Relaxed point defects in RuSi (P213)

Each is one defect in a periodic cell, named by the atoms that it adds and removes. Nearby atoms may have rearranged, and its site needn't be the most stable one. Unless it was free, the lattice is the bulk crystal's, which may come from another functional.

One interstitial Os atom (OsRu36Si36, charge +2), loosely relaxed in r2SCAN:
73
Lattice="0 -4.7053 -9.4105 -9.4105 0 4.7053 -4.7053 9.4105 0" pbc="T T T"
Ru -5.27 2.869 -7.631
Si -2.836 -2.796 -7.471
Si -5.057 -4.404 -6.754
Si -5.145 0.409 -6.698
Ru -7.539 -0.55 -6.593
Si -5.204 5.034 -6.635
Ru -2.9 -0.551 -6.497
Ru -7.594 4.142 -6.525
Ru -6.289 -3.017 -5.411
Si -9.495 -1.628 -5.41
Ru -1.814 -2.923 -5.253
Ru -11.183 1.801 -5.254
Ru -6.465 1.906 -5.287
Si -4.209 -1.964 -5.121
Si -8.977 2.788 -5.102
Si -4.27 2.779 -5.086
Si -1.92 -0.431 -4.284
Si -6.388 -0.078 -4.263
Si -11.345 4.274 -4.32
Si -6.621 4.266 -4.285
Ru -8.956 -4.233 -4.204
Si -11.385 -0.372 -4.232
Ru -4.118 0.542 -4.174
Os -7.744 -1.819 -4.093
Ru -8.906 0.583 -4.086
Ru -8.819 5.222 -4.135
Ru -4.166 5.251 -4.13
Ru -10.048 -1.862 -2.857
Ru -5.232 -1.834 -2.9
Ru -9.989 2.932 -2.898
Ru -5.242 2.88 -2.87
Ru -5.265 7.59 -2.903
Si -12.177 1.914 -2.782
Si -7.471 1.948 -2.756
Si -2.796 1.943 -2.807
Si -7.479 6.604 -2.756
Si -7.744 -3.068 -2.294
Si -9.85 0.415 -1.889
Si -5.083 0.389 -1.916
Si -9.779 5.116 -1.914
Si -5.098 5.091 -1.922
Ru -2.895 -0.596 -1.822
Ru -12.332 4.092 -1.787
Ru -7.584 4.117 -1.784
Ru -2.863 4.164 -1.795
Ru -7.614 -0.581 -1.746
Ru -6.51 1.745 -0.559
Ru -1.889 1.742 -0.631
Ru -11.211 1.78 -0.561
Ru -6.49 6.466 -0.569
Si -4.287 2.734 -0.476
Ru -11.156 6.442 -0.472
Si -8.962 7.424 -0.454
Si -9.04 -1.916 -0.356
Si -8.988 2.746 -0.449
Si -4.302 7.489 -0.436
Si -11.378 4.253 0.434
Si -6.613 4.265 0.432
Si -6.615 8.939 0.367
Si -6.625 -0.447 0.451
Ru -4.129 0.491 0.503
Ru -8.821 5.235 0.543
Ru -4.139 5.269 0.535
Ru -8.854 0.552 0.571
Ru -9.976 2.895 1.732
Ru -5.177 2.855 1.719
Ru -9.923 7.548 1.782
Si -7.416 1.925 1.885
Si -12.166 6.615 1.948
Si -7.446 6.609 1.907
Si -9.81 5.183 2.709
Si -9.809 0.372 2.791
Ru -12.292 8.827 2.878

One interstitial Os atom (OsRu36Si36, charge +4), loosely relaxed in r2SCAN:
73
Lattice="0 -4.7053 -9.4105 -9.4105 0 4.7053 -4.7053 9.4105 0" pbc="T T T"
Ru -5.261 2.907 -7.622
Si -2.77 -2.777 -7.501
Si -5.151 0.439 -6.658
Si -5.127 5.16 -6.713
Si -5.173 -4.283 -6.644
Ru -2.823 -0.435 -6.618
Ru -7.623 4.147 -6.563
Ru -7.607 -0.52 -6.501
Ru -6.876 -2.959 -5.506
Si -4.118 -1.717 -5.369
Ru -1.805 -2.867 -5.281
Ru -11.246 1.781 -5.257
Si -9.1 -1.86 -5.154
Ru -6.497 1.806 -5.237
Si -9.04 2.642 -5.248
Si -4.228 2.745 -5.16
Si -6.25 4.248 -4.573
Si -11.368 -0.41 -4.314
Si -1.929 -0.405 -4.3
Si -11.453 4.172 -4.272
Ru -8.916 -4.137 -4.203
Si -6.657 -0.439 -4.233
Ru -8.849 0.54 -4.166
Ru -4.156 0.557 -4.172
Ru -4.122 5.255 -4.183
Ru -8.453 4.657 -4.105
Os -5.182 -3.018 -3.893
Ru -9.998 -1.806 -2.952
Ru -9.956 2.837 -2.896
Ru -5.247 2.931 -2.882
Ru -5.297 7.562 -2.906
Si -7.467 1.934 -2.767
Si -12.207 1.971 -2.795
Si -2.739 1.984 -2.828
Si -7.475 6.562 -2.755
Si -7.574 -2.766 -2.74
Ru -5.315 -1.408 -2.388
Si -9.854 0.428 -1.961
Si -4.83 0.805 -1.855
Si -5.119 5.133 -1.948
Ru -7.713 -0.574 -1.779
Ru -2.858 -0.582 -1.794
Ru -12.31 4.192 -1.831
Ru -2.909 4.165 -1.803
Ru -7.624 4.097 -1.679
Si -9.841 4.971 -1.746
Ru -11.229 1.817 -0.563
Ru -1.824 1.798 -0.604
Ru -6.512 1.773 -0.546
Ru -11.223 6.522 -0.515
Ru -6.522 6.487 -0.546
Si -9.028 -1.918 -0.391
Si -9.009 2.713 -0.413
Si -4.275 2.833 -0.365
Si -4.34 7.462 -0.435
Si -8.901 7.476 -0.273
Si -6.676 -0.433 0.408
Si -11.347 4.284 0.41
Si -6.619 8.994 0.398
Ru -8.903 0.515 0.545
Ru -4.139 0.551 0.548
Si -6.629 4.311 0.482
Ru -4.175 5.279 0.543
Ru -8.865 5.267 0.594
Si -7.531 2.028 1.711
Ru -9.966 2.915 1.781
Ru -5.221 2.885 1.824
Ru -9.999 7.623 1.819
Si -12.199 6.631 1.939
Si -7.452 6.63 1.943
Si -9.851 0.384 2.754
Si -9.841 5.118 2.776
Ru -12.362 8.797 2.917

One interstitial Os atom (OsRu36Si36), loosely relaxed in r2SCAN:
73
Lattice="0 -4.7053 -9.4105 -9.4105 0 4.7053 -4.7053 9.4105 0" pbc="T T T"
Ru -5.3 2.889 -7.631
Si -2.784 -2.724 -7.491
Si -5.043 -4.237 -6.704
Si -5.104 0.432 -6.673
Si -5.23 5.13 -6.684
Ru -7.558 -0.587 -6.515
Ru -2.889 -0.497 -6.522
Ru -7.571 4.174 -6.498
Ru -6.456 -2.94 -5.315
Ru -1.806 -2.863 -5.29
Ru -11.212 1.737 -5.308
Ru -6.504 1.78 -5.281
Si -9.027 -1.918 -5.179
Si -4.245 -1.895 -5.172
Si -8.907 2.671 -5.189
Si -4.362 2.692 -5.016
Si -11.057 4.011 -4.797
Si -11.362 -0.43 -4.313
Si -6.588 -0.399 -4.327
Si -1.926 -0.366 -4.315
Si -6.578 4.298 -4.289
Ru -8.896 -4.133 -4.195
Ru -8.815 0.5 -4.221
Ru -8.772 5.236 -4.191
Ru -4.158 0.532 -4.144
Ru -4.263 5.242 -4.089
Ru -5.216 -1.803 -2.965
Ru -9.805 2.809 -2.952
Os -11.088 5.215 -2.957
Si -7.697 -2.383 -2.89
Ru -10 -1.775 -2.913
Ru -5.285 2.841 -2.866
Ru -5.298 7.647 -2.943
Si -2.774 1.941 -2.793
Si -12.165 1.997 -2.784
Si -7.433 6.696 -2.829
Si -7.494 1.895 -2.731
Si -9.838 0.497 -1.978
Si -5.141 0.412 -1.935
Si -5.124 5.095 -1.901
Ru -2.925 -0.537 -1.799
Ru -7.65 -0.426 -1.764
Ru -2.916 4.145 -1.811
Ru -12.574 4.087 -1.65
Ru -7.509 4.112 -1.743
Si -9.344 5.415 -1.64
Ru -11.208 1.834 -0.561
Ru -1.804 1.82 -0.582
Ru -6.502 6.517 -0.584
Ru -6.482 1.776 -0.505
Si -8.97 -1.933 -0.394
Si -9 2.772 -0.435
Si -4.28 2.764 -0.432
Ru -11.277 6.526 -0.431
Si -9.002 7.537 -0.356
Si -4.316 7.499 -0.431
Si -6.693 -0.447 0.444
Si -6.583 4.313 0.447
Si -6.603 9.014 0.382
Ru -4.107 0.567 0.544
Si -11.415 4.304 0.455
Ru -4.124 5.289 0.534
Ru -8.885 0.595 0.564
Ru -8.799 5.25 0.602
Ru -9.977 2.933 1.775
Ru -5.215 2.912 1.783
Ru -9.929 7.646 1.829
Si -7.45 1.937 1.894
Si -12.177 6.62 1.859
Si -7.47 6.661 1.929
Si -9.862 0.417 2.768
Si -9.785 5.087 2.787
Ru -12.379 8.823 2.807

One interstitial Os atom (OsRu36Si36, charge -2, atomic moments summing to 2 μB), loosely relaxed in r2SCAN:
73
Lattice="0 -4.7053 -9.4105 -9.4105 0 4.7053 -4.7053 9.4105 0" pbc="T T T"
Ru -5.292 2.861 -7.614
Si -2.778 -2.717 -7.498
Si -5.031 -4.224 -6.712
Si -5.11 0.438 -6.675
Si -5.239 5.117 -6.681
Ru -7.556 -0.582 -6.525
Ru -2.897 -0.493 -6.522
Ru -7.563 4.168 -6.504
Ru -6.44 -2.921 -5.316
Ru -1.795 -2.854 -5.296
Ru -11.21 1.75 -5.328
Ru -6.51 1.77 -5.258
Si -9.015 -1.919 -5.173
Si -4.242 -1.895 -5.165
Si -8.9 2.686 -5.166
Si -4.37 2.676 -5.023
Si -11.006 4.018 -4.835
Si -11.356 -0.415 -4.321
Si -6.605 -0.412 -4.322
Si -1.934 -0.376 -4.314
Si -6.584 4.308 -4.285
Ru -8.944 -4.134 -4.187
Ru -8.829 0.501 -4.23
Ru -8.768 5.26 -4.21
Ru -4.163 0.521 -4.136
Ru -4.27 5.242 -4.074
Ru -5.222 -1.804 -2.95
Os -11.108 5.192 -2.982
Si -7.701 -2.403 -2.869
Ru -10.001 -1.763 -2.922
Ru -9.819 2.772 -2.922
Ru -5.285 2.836 -2.87
Ru -5.302 7.65 -2.945
Si -2.77 1.94 -2.795
Si -12.167 2.006 -2.773
Si -7.431 6.686 -2.82
Si -7.505 1.894 -2.722
Si -9.849 0.502 -1.974
Si -5.14 0.406 -1.929
Si -5.128 5.092 -1.887
Ru -2.921 -0.536 -1.8
Ru -7.657 -0.421 -1.768
Ru -2.919 4.142 -1.811
Ru -7.479 4.118 -1.734
Si -9.351 5.379 -1.671
Ru -12.578 4.093 -1.622
Ru -1.805 1.829 -0.586
Ru -6.487 6.537 -0.574
Ru -11.233 1.825 -0.535
Ru -6.479 1.765 -0.505
Si -9.01 2.771 -0.453
Si -8.966 -1.932 -0.394
Si -4.28 2.756 -0.44
Ru -11.291 6.514 -0.44
Si -9.006 7.525 -0.378
Si -4.306 7.528 -0.415
Si -6.699 -0.452 0.442
Si -6.588 9.01 0.384
Ru -4.095 0.565 0.544
Si -11.423 4.307 0.467
Si -6.575 4.329 0.451
Ru -4.118 5.297 0.53
Ru -8.887 0.602 0.565
Ru -8.797 5.255 0.585
Ru -9.977 2.941 1.773
Ru -5.206 2.916 1.77
Ru -9.921 7.651 1.812
Si -7.442 1.937 1.896
Si -12.178 6.628 1.852
Si -7.47 6.654 1.938
Si -9.857 0.415 2.775
Si -9.777 5.098 2.779
Ru -12.372 8.823 2.791

One interstitial Os atom (OsRu36Si36, charge -4), loosely relaxed in r2SCAN:
73
Lattice="0 -4.7053 -9.4105 -9.4105 0 4.7053 -4.7053 9.4105 0" pbc="T T T"
Ru -5.289 2.829 -7.592
Si -2.774 -2.713 -7.503
Si -5.038 -4.227 -6.714
Si -5.12 0.441 -6.677
Si -5.234 5.098 -6.672
Ru -7.555 -0.571 -6.532
Ru -2.907 -0.492 -6.522
Ru -7.561 4.167 -6.496
Ru -6.427 -2.876 -5.304
Ru -1.782 -2.85 -5.304
Ru -11.205 1.773 -5.344
Si -9.009 -1.93 -5.18
Si -4.233 -1.896 -5.159
Ru -6.522 1.765 -5.235
Si -8.908 2.718 -5.124
Si -4.382 2.661 -5.025
Si -11.008 4.038 -4.828
Si -11.349 -0.399 -4.332
Si -6.606 -0.408 -4.318
Si -1.94 -0.39 -4.312
Si -6.593 4.32 -4.275
Ru -9.01 -4.161 -4.185
Ru -8.844 0.508 -4.229
Ru -8.776 5.288 -4.226
Ru -4.166 0.512 -4.126
Ru -4.276 5.235 -4.069
Si -7.703 -2.37 -2.967
Os -11.142 5.209 -2.981
Ru -5.299 7.65 -2.951
Ru -5.212 -1.802 -2.94
Ru -10.004 -1.75 -2.936
Ru -9.856 2.738 -2.876
Ru -5.286 2.831 -2.87
Si -2.762 1.943 -2.799
Si -12.174 1.987 -2.756
Si -7.425 6.677 -2.815
Si -7.518 1.897 -2.716
Si -9.86 0.499 -1.959
Si -5.132 0.401 -1.921
Si -5.128 5.092 -1.879
Ru -2.914 -0.534 -1.799
Ru -7.661 -0.428 -1.774
Ru -2.918 4.142 -1.812
Ru -7.447 4.129 -1.732
Si -9.354 5.345 -1.701
Ru -12.566 4.074 -1.603
Ru -1.806 1.834 -0.595
Ru -6.467 6.558 -0.57
Ru -6.478 1.749 -0.511
Ru -11.256 1.811 -0.501
Si -9.018 2.77 -0.475
Si -8.953 -1.942 -0.402
Si -4.279 2.747 -0.448
Ru -11.295 6.504 -0.426
Si -9.005 7.511 -0.4
Si -4.291 7.556 -0.4
Si -6.703 -0.468 0.437
Si -6.577 9.003 0.391
Ru -4.082 0.561 0.545
Si -11.426 4.304 0.481
Si -6.563 4.346 0.452
Ru -4.116 5.298 0.523
Ru -8.888 0.608 0.566
Ru -8.788 5.259 0.567
Ru -9.967 2.947 1.773
Ru -5.203 2.916 1.756
Si -12.174 6.63 1.844
Ru -9.902 7.643 1.794
Si -7.433 1.94 1.899
Si -7.477 6.654 1.951
Si -9.846 0.404 2.785
Si -9.769 5.113 2.77
Ru -12.346 8.827 2.765

One interstitial Os atom (OsRu36Si36, charge -3, atomic moments summing to 1 μB), loosely relaxed in r2SCAN:
73
Lattice="0 -4.7053 -9.4105 -9.4105 0 4.7053 -4.7053 9.4105 0" pbc="T T T"
Ru -5.294 2.846 -7.592
Si -2.775 -2.713 -7.502
Si -5.037 -4.223 -6.714
Si -5.115 0.44 -6.68
Si -5.233 5.104 -6.668
Ru -7.562 -0.572 -6.533
Ru -2.902 -0.49 -6.526
Ru -7.565 4.167 -6.49
Ru -6.439 -2.887 -5.307
Ru -1.786 -2.847 -5.304
Ru -11.205 1.765 -5.347
Si -9.01 -1.928 -5.183
Si -4.236 -1.89 -5.162
Ru -6.521 1.762 -5.249
Si -8.907 2.704 -5.134
Si -4.38 2.663 -5.025
Si -11 4.029 -4.824
Si -11.35 -0.403 -4.331
Si -6.6 -0.413 -4.325
Si -1.94 -0.388 -4.311
Si -6.596 4.321 -4.273
Ru -8.973 -4.16 -4.188
Ru -8.829 0.5 -4.224
Ru -8.785 5.293 -4.23
Ru -4.167 0.512 -4.128
Ru -4.274 5.236 -4.076
Si -7.7 -2.372 -2.953
Os -11.132 5.204 -2.974
Ru -10.002 -1.756 -2.933
Ru -5.213 -1.803 -2.941
Ru -9.855 2.741 -2.888
Ru -5.291 2.831 -2.874
Ru -5.296 7.649 -2.947
Si -2.764 1.941 -2.798
Si -12.171 1.98 -2.755
Si -7.426 6.678 -2.816
Si -7.517 1.897 -2.712
Si -9.86 0.499 -1.958
Si -5.131 0.403 -1.92
Si -5.128 5.093 -1.883
Ru -2.914 -0.534 -1.8
Ru -7.665 -0.436 -1.766
Ru -2.917 4.14 -1.813
Ru -7.451 4.13 -1.732
Si -9.35 5.352 -1.692
Ru -12.57 4.072 -1.615
Ru -1.802 1.828 -0.593
Ru -6.473 6.558 -0.569
Ru -11.25 1.815 -0.501
Ru -6.48 1.753 -0.51
Si -9.015 2.769 -0.474
Si -8.958 -1.941 -0.397
Si -4.281 2.75 -0.448
Ru -11.281 6.511 -0.43
Si -9.001 7.517 -0.394
Si -4.294 7.545 -0.402
Si -6.702 -0.461 0.442
Si -6.566 4.346 0.45
Si -6.579 9.005 0.387
Ru -4.082 0.564 0.543
Si -11.426 4.303 0.474
Ru -4.114 5.299 0.523
Ru -8.89 0.604 0.566
Ru -8.795 5.26 0.575
Ru -9.966 2.946 1.773
Ru -5.209 2.918 1.762
Si -12.176 6.629 1.844
Ru -9.908 7.649 1.798
Si -7.44 1.942 1.894
Si -7.479 6.659 1.945
Si -9.85 0.408 2.779
Si -9.776 5.106 2.772
Ru -12.353 8.831 2.782

One interstitial Os atom (OsRu36Si36, charge -1, atomic moments summing to 3.1 μB), loosely relaxed in r2SCAN:
73
Lattice="0 -4.7053 -9.4105 -9.4105 0 4.7053 -4.7053 9.4105 0" pbc="T T T"
Ru -5.289 2.865 -7.622
Si -2.779 -2.72 -7.496
Si -5.04 -4.23 -6.701
Si -5.109 0.436 -6.671
Si -5.226 5.116 -6.679
Ru -7.562 -0.582 -6.529
Ru -2.896 -0.496 -6.522
Ru -7.567 4.17 -6.501
Ru -6.46 -2.907 -5.305
Ru -1.792 -2.86 -5.3
Ru -11.21 1.742 -5.321
Ru -6.51 1.776 -5.264
Si -9.021 -1.92 -5.18
Si -4.246 -1.895 -5.166
Si -8.903 2.685 -5.165
Si -4.366 2.679 -5.021
Si -11.027 4.008 -4.815
Si -11.365 -0.422 -4.317
Si -6.601 -0.405 -4.333
Si -1.932 -0.378 -4.312
Si -6.583 4.307 -4.288
Ru -8.936 -4.141 -4.194
Ru -8.825 0.501 -4.216
Ru -8.766 5.269 -4.203
Ru -4.163 0.521 -4.138
Ru -4.255 5.244 -4.082
Os -11.105 5.201 -2.979
Si -7.704 -2.393 -2.913
Ru -10.001 -1.764 -2.926
Ru -5.236 -1.79 -2.942
Ru -9.829 2.772 -2.924
Ru -5.286 2.841 -2.868
Ru -5.296 7.646 -2.942
Si -2.77 1.938 -2.793
Si -12.172 1.994 -2.77
Si -7.429 6.695 -2.824
Si -7.505 1.898 -2.723
Si -9.85 0.496 -1.969
Si -5.13 0.415 -1.926
Si -5.129 5.095 -1.894
Ru -2.917 -0.532 -1.8
Ru -7.657 -0.447 -1.762
Ru -2.92 4.141 -1.811
Ru -7.484 4.115 -1.728
Si -9.337 5.395 -1.675
Ru -12.562 4.09 -1.628
Ru -1.805 1.826 -0.586
Ru -6.494 6.533 -0.575
Ru -11.23 1.824 -0.533
Ru -6.483 1.762 -0.51
Si -9.009 2.763 -0.457
Ru -11.261 6.534 -0.464
Si -8.976 -1.932 -0.395
Si -4.285 2.757 -0.436
Si -8.995 7.54 -0.371
Si -4.308 7.521 -0.423
Si -6.685 -0.446 0.444
Si -6.593 9.011 0.386
Ru -4.1 0.565 0.548
Si -11.413 4.31 0.465
Si -6.582 4.326 0.454
Ru -4.126 5.294 0.531
Ru -8.887 0.596 0.564
Ru -8.814 5.265 0.595
Ru -9.974 2.936 1.774
Ru -5.213 2.914 1.777
Ru -9.92 7.637 1.812
Si -7.446 1.936 1.895
Si -12.176 6.624 1.855
Si -7.464 6.657 1.934
Si -9.851 0.412 2.777
Si -9.787 5.092 2.782
Ru -12.358 8.822 2.79

One interstitial Os atom (OsRu36Si36, charge +1, atomic moments summing to 1 μB), loosely relaxed in r2SCAN:
73
Lattice="0 -4.7053 -9.4105 -9.4105 0 4.7053 -4.7053 9.4105 0" pbc="T T T"
Ru -5.293 2.896 -7.637
Si -2.785 -2.727 -7.49
Si -5.049 -4.235 -6.701
Si -5.103 0.431 -6.667
Si -5.221 5.131 -6.68
Ru -7.563 -0.586 -6.52
Ru -2.889 -0.5 -6.521
Ru -7.573 4.177 -6.497
Ru -6.479 -2.926 -5.307
Ru -1.804 -2.866 -5.291
Ru -11.211 1.729 -5.302
Ru -6.503 1.785 -5.285
Si -9.033 -1.916 -5.182
Si -4.251 -1.893 -5.169
Si -8.901 2.664 -5.188
Si -4.357 2.692 -5.016
Si -11.041 3.996 -4.8
Si -11.37 -0.437 -4.309
Si -6.588 -0.398 -4.336
Si -1.926 -0.367 -4.312
Si -6.576 4.299 -4.293
Ru -8.89 -4.137 -4.198
Ru -8.813 0.498 -4.209
Ru -8.771 5.246 -4.188
Ru -4.159 0.529 -4.144
Ru -4.248 5.248 -4.093
Ru -5.234 -1.794 -2.954
Ru -9.807 2.807 -2.95
Os -11.088 5.212 -2.974
Si -7.702 -2.387 -2.902
Ru -10 -1.778 -2.915
Ru -5.286 2.848 -2.867
Ru -5.293 7.645 -2.939
Si -2.775 1.939 -2.791
Si -12.168 1.992 -2.783
Si -7.431 6.699 -2.827
Si -7.493 1.9 -2.733
Si -9.84 0.49 -1.973
Si -5.135 0.419 -1.931
Si -5.125 5.099 -1.906
Ru -2.924 -0.538 -1.799
Ru -7.649 -0.446 -1.759
Ru -2.917 4.143 -1.811
Ru -12.56 4.09 -1.651
Ru -7.51 4.115 -1.739
Si -9.344 5.415 -1.647
Ru -11.205 1.834 -0.559
Ru -1.805 1.818 -0.583
Ru -6.505 6.515 -0.58
Ru -6.486 1.776 -0.51
Ru -11.255 6.54 -0.463
Si -8.981 -1.93 -0.393
Si -8.997 2.765 -0.439
Si -4.285 2.766 -0.429
Si -8.997 7.547 -0.353
Si -4.316 7.496 -0.435
Si -6.681 -0.439 0.445
Si -6.59 4.314 0.449
Si -6.607 9.015 0.382
Ru -4.111 0.568 0.547
Si -11.409 4.307 0.455
Ru -4.129 5.288 0.538
Ru -8.885 0.589 0.563
Ru -8.815 5.262 0.608
Ru -9.975 2.928 1.773
Ru -5.222 2.912 1.789
Ru -9.934 7.635 1.828
Si -7.457 1.939 1.891
Si -12.178 6.619 1.865
Si -7.462 6.664 1.925
Si -9.858 0.414 2.769
Si -9.794 5.082 2.788
Ru -12.368 8.825 2.812

One interstitial Os atom (OsRu36Si36, charge +3, atomic moments summing to 1 μB), loosely relaxed in r2SCAN:
73
Lattice="0 -4.7053 -9.4105 -9.4105 0 4.7053 -4.7053 9.4105 0" pbc="T T T"
Ru -5.26 2.907 -7.622
Si -2.769 -2.773 -7.497
Si -5.147 0.439 -6.662
Si -5.123 5.167 -6.709
Si -5.17 -4.28 -6.645
Ru -2.827 -0.427 -6.62
Ru -7.626 4.144 -6.567
Ru -7.611 -0.518 -6.504
Ru -6.873 -2.956 -5.509
Si -4.129 -1.71 -5.368
Ru -1.822 -2.869 -5.27
Ru -11.243 1.78 -5.255
Ru -6.496 1.801 -5.246
Si -9.038 2.639 -5.249
Si -4.228 2.743 -5.159
Si -9.093 -1.863 -5.149
Si -6.243 4.24 -4.587
Si -11.369 -0.412 -4.311
Si -1.935 -0.408 -4.304
Si -11.443 4.179 -4.276
Ru -8.909 -4.14 -4.2
Si -6.644 -0.445 -4.237
Ru -8.844 0.538 -4.165
Ru -4.161 0.551 -4.175
Ru -4.13 5.252 -4.187
Ru -8.439 4.639 -4.098
Os -5.166 -3.043 -3.896
Ru -9.991 -1.808 -2.944
Ru -9.956 2.834 -2.891
Ru -5.254 2.925 -2.884
Ru -5.296 7.564 -2.91
Si -7.469 1.935 -2.764
Si -12.209 1.972 -2.797
Si -2.744 1.979 -2.823
Si -7.478 6.571 -2.758
Si -7.562 -2.764 -2.743
Ru -5.313 -1.406 -2.383
Si -9.856 0.426 -1.958
Si -5.121 5.13 -1.951
Si -4.845 0.795 -1.854
Ru -7.71 -0.571 -1.78
Ru -2.857 -0.576 -1.79
Ru -12.307 4.193 -1.834
Ru -2.905 4.168 -1.803
Ru -7.625 4.097 -1.673
Si -9.839 4.98 -1.749
Ru -11.23 1.821 -0.561
Ru -1.819 1.801 -0.6
Ru -6.524 6.489 -0.552
Ru -6.516 1.783 -0.536
Ru -11.223 6.523 -0.509
Si -9.03 -1.924 -0.396
Si -9.009 2.712 -0.41
Si -4.279 2.834 -0.369
Si -4.342 7.463 -0.435
Si -8.907 7.477 -0.275
Si -6.678 -0.431 0.406
Si -11.352 4.286 0.409
Si -6.615 9.001 0.399
Ru -8.906 0.514 0.547
Ru -4.138 0.558 0.547
Si -6.628 4.313 0.484
Ru -4.18 5.278 0.535
Ru -8.866 5.27 0.597
Si -7.535 2.032 1.715
Ru -9.97 2.915 1.779
Ru -5.22 2.889 1.826
Ru -10.002 7.628 1.819
Si -12.202 6.63 1.937
Si -7.45 6.631 1.937
Si -9.85 0.385 2.756
Si -9.844 5.117 2.776
Ru -12.365 8.794 2.917

One interstitial Os atom (OsRu36Si36, charge +2), loosely relaxed in HSE06:
73
Lattice="0 -4.7053 -9.4105 -9.4105 0 4.7053 -4.7053 9.4105 0" pbc="T T T"
Ru -5.284 2.862 -7.627
Si -2.83 -2.785 -7.473
Si -5.053 -4.393 -6.741
Si -5.124 0.399 -6.701
Ru -7.557 -0.527 -6.557
Si -5.206 5.015 -6.627
Ru -2.915 -0.56 -6.483
Ru -7.601 4.118 -6.513
Ru -6.249 -2.981 -5.418
Ru -1.786 -2.924 -5.28
Ru -11.176 1.784 -5.264
Ru -6.454 1.85 -5.296
Si -4.182 -1.974 -5.098
Si -8.999 2.794 -5.105
Si -4.276 2.757 -5.093
Si -11.405 -0.378 -4.259
Si -1.914 -0.421 -4.284
Si -11.353 4.323 -4.322
Si -6.622 4.279 -4.298
Ru -9.017 -4.228 -4.159
Si -6.357 -0.109 -4.241
Os -7.753 -1.823 -4.076
Ru -8.851 0.598 -4.116
Ru -4.1 0.551 -4.148
Ru -8.788 5.23 -4.136
Ru -4.142 5.262 -4.124
Ru -10.064 -1.823 -2.908
Ru -5.227 -1.832 -2.881
Ru -10.004 2.932 -2.913
Ru -5.26 2.901 -2.911
Ru -5.267 7.602 -2.91
Si -12.181 1.914 -2.778
Si -2.784 1.948 -2.804
Si -7.48 1.963 -2.759
Si -7.464 6.615 -2.756
Si -12.405 6.312 -2.313
Si -9.845 0.419 -1.91
Si -5.061 0.387 -1.907
Si -9.779 5.112 -1.933
Si -5.105 5.097 -1.935
Ru -2.896 -0.606 -1.804
Ru -12.345 4.071 -1.78
Ru -7.601 4.112 -1.782
Ru -2.904 4.14 -1.791
Ru -7.636 -0.611 -1.744
Ru -6.502 1.728 -0.586
Ru -1.898 1.737 -0.641
Ru -11.197 1.776 -0.566
Ru -6.481 6.461 -0.577
Si -4.303 2.726 -0.469
Ru -11.153 6.424 -0.48
Si -8.989 2.747 -0.444
Si -8.971 7.431 -0.442
Si -4.31 7.484 -0.415
Si -9.03 -1.92 -0.342
Si -6.636 -0.447 0.442
Si -11.374 4.254 0.425
Si -6.626 4.274 0.413
Si -6.627 8.946 0.374
Ru -4.127 0.505 0.519
Ru -8.817 5.25 0.549
Ru -4.135 5.272 0.544
Ru -8.839 0.563 0.586
Ru -9.972 2.91 1.73
Ru -5.209 2.88 1.695
Ru -9.938 7.569 1.77
Si -7.412 1.934 1.907
Si -7.456 6.619 1.907
Si -12.169 6.635 1.961
Si -9.822 5.185 2.696
Si -9.807 0.369 2.8
Ru -12.316 8.822 2.918
Si -9.472 2.998 3.986

One interstitial Os atom (OsRu36Si36, charge +1, atomic moments summing to 1 μB), relaxed in HSE06:
73
Lattice="0 -4.7053 -9.4105 -9.4105 0 4.7053 -4.7053 9.4105 0" pbc="T T T"
Ru -5.31 2.912 -7.637
Si -2.778 -2.722 -7.492
Si -5.048 -4.237 -6.716
Si -5.095 0.438 -6.675
Si -5.224 5.122 -6.683
Ru -7.577 -0.597 -6.515
Ru -2.902 -0.514 -6.512
Ru -7.597 4.162 -6.483
Ru -6.458 -2.952 -5.32
Ru -1.796 -2.878 -5.306
Ru -11.188 1.73 -5.315
Ru -6.495 1.77 -5.29
Si -9.041 -1.921 -5.185
Si -4.245 -1.897 -5.169
Si -8.896 2.655 -5.181
Si -4.359 2.696 -5.027
Si -11.058 3.985 -4.783
Si -11.373 -0.422 -4.314
Si -6.592 -0.398 -4.341
Si -1.926 -0.364 -4.32
Si -6.579 4.299 -4.299
Ru -8.889 -4.133 -4.198
Ru -8.804 0.504 -4.2
Ru -8.761 5.251 -4.161
Ru -4.146 0.545 -4.135
Ru -4.243 5.258 -4.073
Ru -5.234 -1.798 -2.974
Ru -9.78 2.826 -2.951
Os -11.08 5.217 -2.971
Si -7.715 -2.405 -2.888
Ru -10.008 -1.764 -2.937
Ru -5.293 2.866 -2.882
Ru -5.299 7.655 -2.945
Si -2.767 1.944 -2.79
Si -12.158 2.027 -2.774
Si -7.417 6.7 -2.816
Si -7.481 1.902 -2.732
Si -9.835 0.483 -1.983
Si -5.135 0.411 -1.942
Si -5.119 5.1 -1.9
Ru -2.941 -0.551 -1.793
Ru -7.673 -0.466 -1.76
Ru -2.931 4.129 -1.795
Ru -7.515 4.107 -1.725
Ru -12.578 4.107 -1.638
Si -9.352 5.386 -1.631
Ru -11.195 1.816 -0.586
Ru -1.8 1.804 -0.594
Ru -6.491 6.51 -0.581
Ru -6.474 1.764 -0.528
Si -8.993 -1.934 -0.388
Si -9.003 2.763 -0.436
Si -4.291 2.76 -0.428
Ru -11.256 6.527 -0.446
Si -4.321 7.498 -0.427
Si -8.997 7.547 -0.348
Si -6.692 -0.433 0.434
Si -11.423 4.305 0.448
Si -6.592 4.317 0.445
Si -6.615 9.017 0.379
Ru -8.872 0.597 0.575
Ru -4.104 0.578 0.554
Ru -8.805 5.285 0.616
Ru -4.112 5.312 0.553
Ru -9.985 2.943 1.76
Ru -5.225 2.927 1.776
Ru -9.945 7.648 1.812
Si -7.453 1.942 1.892
Si -12.178 6.617 1.879
Si -7.456 6.669 1.934
Si -9.849 0.416 2.76
Si -9.793 5.081 2.777
Ru -12.371 8.805 2.825
